Relaxed structures from a DFT study of interstitial Cu at the threading mixed (a+c) dislocation in GaN (P63mc)

They can include metastable forms and reference structures, such as a clean host or a free molecule. Learned potentials proposed many of the starting structures, and made any amorphous part.

The defect in the dipole's cell (CuGa336N336, charge -2, net moment 1 μB), relaxed in r2SCAN:
673
Lattice="19.2073 -19.3712 2.4399 18.9034 19.3712 -3.2153 0 0 10.3674" pbc="T T T"
N 13.874 11.926 -1.993
N 21.737 9.213 -1.754
N 17.04 11.958 -1.762
N 23.372 11.993 -1.764
N 20.226 11.972 -1.701
N 15.741 14.798 -1.648
N 18.855 14.753 -1.572
N 21.988 14.759 -1.587
Ga 28.05 7.449 -1.524
Ga 13.747 10.084 -1.441
Ga 26.467 10.162 -1.368
N 20.669 17.54 -1.375
N 17.501 17.569 -1.359
Ga 15.324 7.26 -1.326
Ga 26.617 4.72 -1.171
Ga 24.922 7.425 -1.212
Ga 16.938 10.094 -1.196
Ga 23.322 10.157 -1.161
Ga 15.436 12.924 -1.168
Ga 24.965 12.917 -1.161
Ga 18.565 7.338 -1.111
Ga 21.767 7.388 -1.079
Ga 20.145 10.125 -1.105
Ga 23.496 4.659 -0.972
Ga 18.636 12.889 -1.045
Ga 21.815 12.906 -1.043
Ga 28.573 2.082 -0.884
Ga 20.327 4.612 -0.924
Ga 17.297 15.684 -0.883
Ga 20.437 15.673 -0.871
Ga 25.403 1.947 -0.78
Ga 22.261 1.876 -0.687
Ga 19.112 18.452 -0.653
Ga 35.334 0.955 -0.602
Ga 32.184 1.221 -0.649
Ga 19.111 1.827 -0.649
N 32.574 4.779 -0.383
N 7.087 4.651 -0.258
Ga 12.839 0.543 -0.123
Ga 34.162 3.758 -0.121
N 10.362 4.581 -0.082
Ga 9.882 0.848 0.05
N 8.869 7.405 -0.037
Ga 3.579 0.925 0.085
Ga 6.739 0.92 0.066
N 29.557 4.804 0.234
N 10.542 10.208 0.155
Ga 16.767 -3.798 0.298
Ga 5.451 3.705 0.285
N 12.132 7.312 0.276
Ga 8.659 3.675 0.356
N 27.989 7.475 0.416
N 13.744 4.392 0.452
Ga 7.217 6.485 0.471
N 13.776 10.113 0.53
Ga 11.931 3.581 0.587
N 15.351 7.25 0.644
N 26.421 10.187 0.576
N 12.203 -4.773 0.728
N 32.046 -4.666 0.662
Ga 31.188 4.069 0.694
Ga 10.432 6.424 0.678
N 24.897 7.425 0.733
Ga 15.395 -6.591 0.824
N 26.587 4.703 0.77
N 16.952 10.099 0.768
N 23.297 10.169 0.789
N 15.44 12.941 0.804
N 24.92 12.95 0.787
N 10.653 -7.438 0.886
N 17.118 4.493 0.935
Ga 29.614 6.602 0.866
N 18.577 7.32 0.851
N 21.763 7.379 0.874
Ga 12.101 9.206 0.942
N 20.141 10.13 0.852
N 18.626 12.91 0.915
N 21.787 12.93 0.91
Ga 31.505 -6.449 1.006
N 20.344 4.583 1.035
N 23.498 4.641 0.978
N 33.528 -1.702 1.075
N 28.62 2.02 1.068
Ga 13.682 6.287 1.07
Ga 28.031 9.272 1.056
N 17.254 15.724 1.075
N 20.396 15.71 1.083
N 7.571 -7.387 1.247
Ga 13.842 -4.057 1.185
N 25.421 1.921 1.175
Ga 12.284 -6.585 1.335
N 9.24 -4.667 1.28
N 30.275 -0.533 1.294
N 32.228 1.306 1.294
N 15.98 1.648 1.342
N 19.13 1.784 1.308
N 22.28 1.849 1.268
Ga 26.509 6.537 1.29
Ga 15.315 9.14 1.271
Ga 24.895 9.25 1.345
Ga 13.772 11.99 1.262
N 19.081 18.496 1.301
N 27.211 -0.742 1.414
N 35.364 1.018 1.358
Ga 28.195 3.845 1.351
Ga 16.966 6.384 1.434
Ga 10.704 -9.243 1.496
N 6.194 -4.607 1.522
Ga 33.401 -3.616 1.502
N 28.899 -3.341 1.545
N 24.141 -0.897 1.516
Ga 23.373 6.488 1.507
Ga 18.539 9.187 1.455
Ga 21.737 9.224 1.478
Ga 16.99 11.961 1.454
Ga 20.199 11.97 1.528
Ga 23.369 11.99 1.471
Cu 30.613 -3.923 1.599
N 11.198 -1.984 1.57
N 21.013 -0.953 1.602
Ga 15.561 3.524 1.575
Ga 25.114 3.762 1.628
Ga 20.197 6.447 1.556
Ga 21.956 14.746 1.647
Ga 15.6 14.777 1.614
N 8.069 -1.846 1.704
N 14.738 -1.364 1.694
N 17.858 -1.05 1.696
Ga 18.79 3.653 1.732
Ga 21.978 3.706 1.735
Ga 18.792 14.739 1.661
Ga 9.18 -6.505 1.789
N 26.038 -3.648 1.795
N 4.921 -1.827 1.796
Ga 35.159 -0.869 1.809
N 12.816 0.574 1.807
N 34.142 3.848 1.815
Ga 10.84 -3.822 1.858
N 22.925 -3.701 1.855
Ga 32.089 -0.656 1.854
Ga 27.077 1.099 1.871
Ga 30.329 1.411 1.927
Ga 17.467 17.531 1.864
Ga 20.635 17.517 1.854
N 19.814 -3.745 1.975
N 3.608 0.949 2.04
N 6.765 0.946 2.02
N 9.895 0.888 2.001
Ga 20.765 0.918 2.031
Ga 23.916 0.968 1.959
N 23.075 -14.721 2.14
N 21.598 -6.492 2.145
N 24.789 -6.463 2.097
Ga 28.864 -1.552 2.075
Ga 17.636 0.838 2.083
Ga 33.833 1.987 2.123
N 19.902 -14.726 2.205
N 23.262 -9.231 2.238
N 28.054 -6.395 2.228
N 16.74 -3.881 2.234
Ga 7.789 -3.705 2.156
Ga 25.783 -1.768 2.207
Ga 14.638 0.583 2.244
N 5.477 3.727 2.243
N 21.63 -11.984 2.27
N 24.831 -11.964 2.258
N 20.086 -9.255 2.343
N 26.49 -9.194 2.307
N 18.458 -6.543 2.348
Ga 4.673 -3.687 2.293
Ga 22.646 -1.831 2.297
N 8.688 3.707 2.319
N 16.781 -14.671 2.389
N 18.473 -11.978 2.431
Ga 19.507 -1.88 2.397
Ga 12.866 -1.391 2.406
Ga 9.709 -0.996 2.401
N 7.239 6.499 2.432
Ga 27.725 -4.478 2.52
Ga 16.363 -2.035 2.517
Ga 3.371 -0.917 2.531
Ga 6.535 -0.923 2.48
N 11.957 3.603 2.542
N 31.073 3.782 2.508
Ga 19.615 -18.454 2.564
N 16.936 -9.263 2.61
Ga 21.428 -4.625 2.632
Ga 24.553 -4.581 2.554
N 10.466 6.437 2.644
Ga 21.481 -15.683 2.744
N 15.34 -11.942 2.749
Ga 11.556 1.709 2.73
Ga 8.387 1.829 2.749
Ga 5.22 1.86 2.739
Ga 23.226 -7.37 2.797
Ga 26.449 -7.302 2.839
N 15.335 -6.564 2.763
Ga 18.355 -4.688 2.829
Ga 2.052 1.849 2.765
N 29.551 6.546 2.802
Ga 18.337 -15.688 2.852
Ga 20.064 -12.925 2.945
Ga 23.228 -12.901 2.86
Ga 21.696 -10.154 2.925
Ga 24.88 -10.111 2.901
Ga 20.077 -7.416 2.923
Ga 32.679 4.679 2.861
N 12.13 9.195 2.916
N 13.792 -9.243 3.006
N 31.455 -6.419 2.958
N 13.72 -3.777 3.002
Ga 7.104 4.629 2.963
N 13.74 6.293 3.048
N 27.981 9.246 2.996
Ga 18.551 -10.173 3.11
Ga 28.095 -10.091 3.058
Ga 10.361 4.544 3.13
Ga 16.938 -12.902 3.177
N 12.212 -11.896 3.19
Ga 16.963 -7.448 3.222
Ga 29.733 -7.256 3.216
N 26.454 6.497 3.233
Ga 8.857 7.404 3.18
N 15.355 9.131 3.24
N 13.819 11.977 3.224
N 12.22 -6.527 3.274
Ga 15.305 -4.727 3.32
N 28.098 3.757 3.289
N 24.868 9.235 3.291
Ga 15.417 -10.153 3.443
N 10.647 -9.206 3.437
N 33.347 -3.526 3.43
N 16.996 6.364 3.398
N 18.56 9.18 3.415
N 21.735 9.214 3.43
Ga 10.504 10.234 3.366
N 17.026 11.967 3.42
N 23.369 11.993 3.42
N 15.531 3.52 3.525
Ga 29.703 4.743 3.481
N 20.191 6.424 3.512
N 23.342 6.459 3.455
Ga 12.083 7.308 3.484
N 20.218 11.976 3.484
Ga 13.836 -12.814 3.589
N 25.053 3.711 3.573
N 15.649 14.811 3.568
N 18.823 14.758 3.617
N 21.977 14.76 3.599
Ga 13.842 -7.451 3.667
N 9.119 -6.461 3.732
N 18.758 3.62 3.691
N 21.932 3.666 3.688
Ga 13.768 4.423 3.682
Ga 28.051 7.447 3.66
Ga 13.727 10.116 3.746
Ga 31.607 -4.445 3.821
N 10.741 -3.737 3.793
N 35.145 -0.818 3.764
N 32.097 -0.623 3.794
N 27.027 1.036 3.826
Ga 26.466 10.162 3.816
N 20.663 17.539 3.81
N 17.489 17.567 3.823
Ga 12.274 -10.114 3.864
N 23.856 0.919 3.914
N 30.273 1.329 3.865
Ga 15.319 7.271 3.857
Ga 12.354 -4.729 3.975
N 28.848 -1.644 4.024
N 17.589 0.793 4.032
N 20.711 0.868 3.984
Ga 26.619 4.718 4.013
Ga 24.922 7.425 3.971
Ga 16.931 10.1 3.987
Ga 23.32 10.157 4.023
Ga 15.414 12.926 4.02
Ga 24.963 12.916 4.023
Ga 10.72 -7.42 4.131
N 7.722 -3.654 4.101
N 33.838 2.067 4.074
Ga 17.082 4.548 4.149
Ga 18.562 7.341 4.073
Ga 21.766 7.388 4.105
Ga 20.142 10.127 4.08
Ga 18.625 12.892 4.141
Ga 21.811 12.906 4.142
N 4.621 -3.645 4.243
N 25.733 -1.822 4.163
N 14.6 0.552 4.177
Ga 23.497 4.658 4.212
N 22.589 -1.885 4.25
Ga 33.503 -1.762 4.313
N 12.812 -1.322 4.341
Ga 28.579 2.078 4.301
Ga 20.327 4.612 4.26
Ga 17.245 15.685 4.299
Ga 20.419 15.673 4.314
N 19.451 -1.938 4.351
N 6.481 -0.875 4.435
N 9.651 -0.944 4.36
Ga 25.409 1.941 4.406
N 19.645 -18.419 4.52
Ga 7.595 -7.388 4.489
Ga 9.269 -4.692 4.525
N 24.52 -4.629 4.507
N 27.707 -4.568 4.469
N 16.358 -2.117 4.466
N 3.327 -0.874 4.485
Ga 30.284 -0.553 4.549
Ga 32.188 1.218 4.534
Ga 19.112 1.827 4.534
Ga 22.263 1.875 4.497
Ga 19.103 18.449 4.53
N 21.37 -4.673 4.581
Ga 35.341 0.959 4.585
Ga 15.964 1.725 4.565
N 21.501 -15.659 4.698
Ga 27.246 -0.752 4.664
N 11.495 1.791 4.686
N 2.01 1.891 4.718
N 5.18 1.899 4.694
N 8.35 1.876 4.705
N 18.348 -15.65 4.801
N 23.236 -12.888 4.814
N 23.192 -7.394 4.752
N 26.432 -7.341 4.805
N 18.27 -4.75 4.772
Ga 6.183 -4.622 4.76
Ga 11.146 -2.071 4.804
Ga 21.005 -0.918 4.832
Ga 24.146 -0.873 4.75
N 32.572 4.776 4.799
N 20.057 -12.908 4.894
N 21.677 -10.156 4.876
N 24.88 -10.118 4.859
N 20.023 -7.44 4.87
Ga 8.038 -1.879 4.932
Ga 14.715 -1.281 4.933
Ga 17.846 -0.989 4.919
N 7.088 4.652 4.926
N 28.12 -10.098 5.025
Ga 26.088 -3.616 5.03
Ga 29.196 -3.415 4.956
Ga 4.89 -1.848 5.025
N 16.911 -12.875 5.119
N 18.513 -10.173 5.054
Ga 22.933 -3.672 5.088
Ga 12.84 0.543 5.061
Ga 34.162 3.758 5.062
N 10.362 4.582 5.102
N 8.87 7.409 5.148
N 16.889 -7.48 5.164
N 29.75 -7.262 5.189
Ga 19.814 -3.708 5.21
Ga 9.882 0.848 5.234
Ga 6.74 0.92 5.25
Ga 18.093 -17.516 5.271
Ga 24.782 -6.423 5.323
N 15.181 -4.82 5.256
Ga 3.58 0.925 5.269
N 10.547 10.219 5.34
Ga 19.953 -14.761 5.439
Ga 23.109 -14.746 5.369
N 15.36 -10.167 5.383
Ga 21.604 -6.463 5.376
N 29.559 4.802 5.418
N 13.773 -12.843 5.528
Ga 21.661 -11.992 5.503
Ga 24.842 -11.965 5.483
Ga 23.272 -9.212 5.468
Ga 26.477 -9.171 5.529
Ga 28.028 -6.357 5.452
Ga 16.767 -3.798 5.482
Ga 5.452 3.706 5.469
Ga 8.66 3.676 5.54
N 12.132 7.315 5.459
Ga 16.854 -14.725 5.629
Ga 20.115 -9.244 5.579
N 13.764 -7.486 5.607
Ga 18.483 -6.514 5.589
N 13.743 4.394 5.635
N 27.989 7.475 5.599
Ga 18.526 -11.998 5.669
N 31.826 -4.559 5.684
Ga 7.218 6.487 5.655
N 13.766 10.13 5.712
N 12.21 -10.14 5.803
Ga 11.931 3.582 5.771
N 15.347 7.257 5.827
N 26.42 10.186 5.76
Ga 16.985 -9.274 5.852
N 12.202 -4.773 5.912
Ga 31.189 4.063 5.882
Ga 10.432 6.426 5.861
N 24.896 7.425 5.917
Ga 15.407 -11.98 5.99
Ga 15.395 -6.591 6.008
N 26.587 4.703 5.954
Ga 29.614 6.6 6.049
N 18.576 7.322 6.035
N 16.949 10.104 5.952
N 20.139 10.132 6.035
N 23.296 10.17 5.973
N 15.436 12.947 5.986
N 24.919 12.95 5.971
N 10.653 -7.439 6.07
N 17.117 4.495 6.118
N 21.763 7.38 6.057
Ga 12.099 9.209 6.126
N 18.62 12.912 6.1
N 21.785 12.931 6.094
Ga 31.42 -6.31 6.178
N 20.344 4.584 6.218
N 23.499 4.641 6.161
Ga 28.031 9.271 6.24
Ga 13.85 -9.276 6.25
N 33.506 -1.71 6.271
N 28.619 2.022 6.252
Ga 13.682 6.289 6.253
N 17.224 15.728 6.252
N 20.385 15.71 6.266
Ga 12.281 -11.94 6.433
N 7.569 -7.387 6.431
Ga 13.842 -4.057 6.368
N 25.425 1.919 6.358
Ga 13.753 12.02 6.41
Ga 12.283 -6.586 6.519
N 9.238 -4.667 6.464
N 30.275 -0.525 6.474
N 35.359 1.013 6.544
N 32.223 1.32 6.475
N 15.98 1.648 6.526
N 19.13 1.785 6.491
N 22.281 1.849 6.452
Ga 28.193 3.845 6.535
Ga 26.509 6.537 6.474
Ga 15.31 9.149 6.451
Ga 24.895 9.25 6.529
N 19.073 18.494 6.484
Ga 33.202 -3.632 6.647
N 27.229 -0.753 6.596
Ga 16.964 6.387 6.617
Ga 18.536 9.189 6.638
Ga 16.983 11.967 6.641
Ga 10.704 -9.244 6.68
N 6.189 -4.607 6.707
N 24.148 -0.898 6.701
Ga 20.196 6.448 6.74
Ga 23.373 6.488 6.69
Ga 21.736 9.225 6.662
Ga 20.196 11.972 6.712
Ga 23.368 11.991 6.654
N 29.069 -3.398 6.813
N 11.197 -1.984 6.753
N 21.016 -0.954 6.786
Ga 15.562 3.525 6.759
Ga 25.115 3.76 6.81
Ga 18.773 14.743 6.839
Ga 21.949 14.748 6.829
Ga 15.551 14.789 6.762
N 8.068 -1.846 6.888
N 14.739 -1.364 6.878
N 17.859 -1.049 6.879
Ga 18.79 3.653 6.915
Ga 21.979 3.706 6.918
Ga 9.179 -6.505 6.973
Ga 10.839 -3.822 7.042
N 22.932 -3.702 7.039
N 26.052 -3.648 6.974
N 4.918 -1.827 6.98
Ga 35.144 -0.88 6.993
Ga 32.082 -0.645 7.036
N 12.816 0.574 6.991
N 34.142 3.85 6.998
Ga 17.456 17.53 7.047
Ga 20.63 17.516 7.036
Ga 23.919 0.967 7.142
Ga 27.083 1.087 7.052
Ga 30.32 1.406 7.11
N 18.056 -17.462 7.226
N 19.816 -3.745 7.159
Ga 28.899 -1.605 7.247
N 3.607 0.948 7.224
N 6.764 0.946 7.204
N 9.894 0.887 7.184
Ga 20.766 0.917 7.214
N 23.076 -14.721 7.324
N 21.599 -6.492 7.328
N 24.791 -6.463 7.282
Ga 7.787 -3.705 7.34
Ga 17.636 0.838 7.266
Ga 33.831 1.989 7.307
N 19.904 -14.725 7.389
N 24.831 -11.963 7.442
N 23.263 -9.23 7.422
N 28.056 -6.41 7.416
N 16.741 -3.881 7.417
Ga 25.797 -1.771 7.39
Ga 14.638 0.583 7.428
N 5.477 3.726 7.427
N 21.63 -11.984 7.454
N 20.086 -9.255 7.527
N 26.489 -9.193 7.492
N 18.459 -6.543 7.532
Ga 4.667 -3.687 7.477
Ga 22.651 -1.832 7.48
N 8.688 3.706 7.502
N 16.781 -14.67 7.573
N 18.473 -11.978 7.614
Ga 19.508 -1.88 7.581
Ga 12.866 -1.391 7.589
Ga 9.708 -0.997 7.584
N 7.239 6.498 7.615
Ga 19.618 -18.453 7.748
Ga 24.568 -4.579 7.739
Ga 27.782 -4.474 7.666
Ga 16.363 -2.035 7.7
Ga 3.367 -0.918 7.715
Ga 6.533 -0.923 7.663
N 11.957 3.601 7.725
N 31.074 3.79 7.696
N 16.936 -9.263 7.794
Ga 21.432 -4.624 7.816
N 10.466 6.435 7.828
Ga 21.482 -15.682 7.928
N 15.34 -11.942 7.932
N 15.335 -6.564 7.946
Ga 11.556 1.708 7.913
Ga 2.05 1.847 7.948
Ga 8.386 1.828 7.932
Ga 5.219 1.859 7.923
Ga 18.338 -15.686 8.036
Ga 23.229 -12.9 8.044
Ga 23.227 -7.369 7.981
Ga 26.451 -7.299 8.028
Ga 18.356 -4.688 8.013
Ga 32.68 4.683 8.045
N 29.551 6.549 7.986
Ga 20.064 -12.924 8.129
Ga 21.696 -10.154 8.109
Ga 24.881 -10.111 8.085
Ga 20.077 -7.416 8.106
N 31.435 -6.317 8.148
Ga 7.104 4.628 8.147
N 12.134 9.187 8.101
Ga 28.098 -10.084 8.239
N 13.792 -9.243 8.19
N 13.72 -3.777 8.186
N 13.741 6.288 8.232
N 27.982 9.247 8.179
Ga 18.551 -10.172 8.293
Ga 10.36 4.543 8.313
Ga 16.938 -12.901 8.361
N 12.212 -11.897 8.374
Ga 16.963 -7.448 8.406
Ga 29.743 -7.235 8.392
N 26.454 6.498 8.416
Ga 8.857 7.402 8.362
N 15.369 9.114 8.42
N 12.22 -6.527 8.458
Ga 15.306 -4.727 8.504
N 28.097 3.761 8.472
N 24.869 9.235 8.474
Ga 10.504 10.225 8.547
Ga 15.416 -10.153 8.626
N 10.647 -9.206 8.621
N 33.22 -3.552 8.61
N 17 6.358 8.581
N 23.343 6.46 8.639
N 18.565 9.176 8.598
N 15.532 3.518 8.709
Ga 29.702 4.747 8.664
N 20.192 6.423 8.695
Ga 12.084 7.301 8.668
Ga 13.835 -12.816 8.773
N 25.051 3.715 8.755
Ga 13.842 -7.451 8.851
N 9.119 -6.462 8.916
N 35.129 -0.827 8.947
N 18.759 3.618 8.874
N 21.932 3.666 8.871
Ga 13.768 4.42 8.865
Ga 12.273 -10.115 9.048
N 10.741 -3.737 8.976
N 32.083 -0.614 8.978
N 27.017 1.047 9.008
N 23.853 0.921 9.098
N 30.271 1.34 9.051
Ga 12.353 -4.729 9.159
Ga 31.468 -4.388 9.16
N 28.814 -1.594 9.19
N 17.588 0.793 9.216
N 20.71 0.868 9.167
Ga 10.719 -7.42 9.315
N 7.721 -3.654 9.284
N 25.724 -1.82 9.347
N 33.835 2.068 9.259
Ga 17.084 4.545 9.333
N 4.617 -3.645 9.427
N 22.584 -1.885 9.433
N 14.599 0.552 9.361
N 19.449 -1.938 9.534
Ga 33.476 -1.771 9.481
N 12.812 -1.322 9.524
N 9.65 -0.945 9.543
N 27.674 -4.566 9.628
N 16.357 -2.117 9.649
N 6.479 -0.876 9.618
N 19.643 -18.422 9.704
Ga 7.595 -7.388 9.673
Ga 9.268 -4.692 9.708
N 24.513 -4.627 9.691
N 3.323 -0.875 9.669
Ga 30.269 -0.544 9.729
Ga 15.964 1.724 9.749
N 21.366 -4.673 9.764
Ga 27.228 -0.737 9.84
N 21.501 -15.66 9.882
N 23.194 -7.394 9.936
Ga 6.18 -4.622 9.944
Ga 29.217 -3.409 9.904
Ga 24.14 -0.873 9.931
N 11.494 1.791 9.87
N 2.008 1.89 9.902
N 5.178 1.899 9.877
N 8.349 1.875 9.888
N 18.347 -15.652 9.985
N 23.236 -12.888 9.998
N 24.881 -10.117 10.044
N 26.439 -7.338 9.994
N 18.269 -4.75 9.956
Ga 11.146 -2.071 9.988
Ga 21.002 -0.918 10.015
N 20.057 -12.908 10.078
N 21.677 -10.156 10.06
N 20.023 -7.44 10.054
Ga 8.037 -1.879 10.116
Ga 14.714 -1.281 10.116
Ga 17.845 -0.989 10.103
N 18.513 -10.173 10.238
N 28.121 -10.099 10.207
Ga 26.088 -3.618 10.207
Ga 4.888 -1.848 10.208
N 16.912 -12.875 10.303
N 16.889 -7.48 10.348
Ga 22.929 -3.671 10.27
N 29.772 -7.267 10.374
N 15.181 -4.82 10.44
Ga 19.812 -3.708 10.393
Ga 18.09 -17.519 10.455
Ga 24.785 -6.42 10.504
Ga 19.953 -14.762 10.623
Ga 23.109 -14.746 10.553
N 15.361 -10.166 10.567
Ga 21.605 -6.463 10.559
Ga 28.038 -6.335 10.625
N 13.774 -12.84 10.711
Ga 21.661 -11.992 10.686
Ga 24.842 -11.965 10.667
Ga 23.273 -9.212 10.651
Ga 26.48 -9.169 10.712
Ga 16.854 -14.725 10.812
Ga 20.116 -9.244 10.763
N 13.765 -7.486 10.79
Ga 18.483 -6.514 10.772
Ga 18.526 -11.997 10.853
N 12.211 -10.139 10.987
Ga 16.986 -9.274 11.035
Ga 15.408 -11.979 11.174
Ga 13.85 -9.276 11.434
Ga 12.281 -11.939 11.616
N 18.052 -17.465 12.409
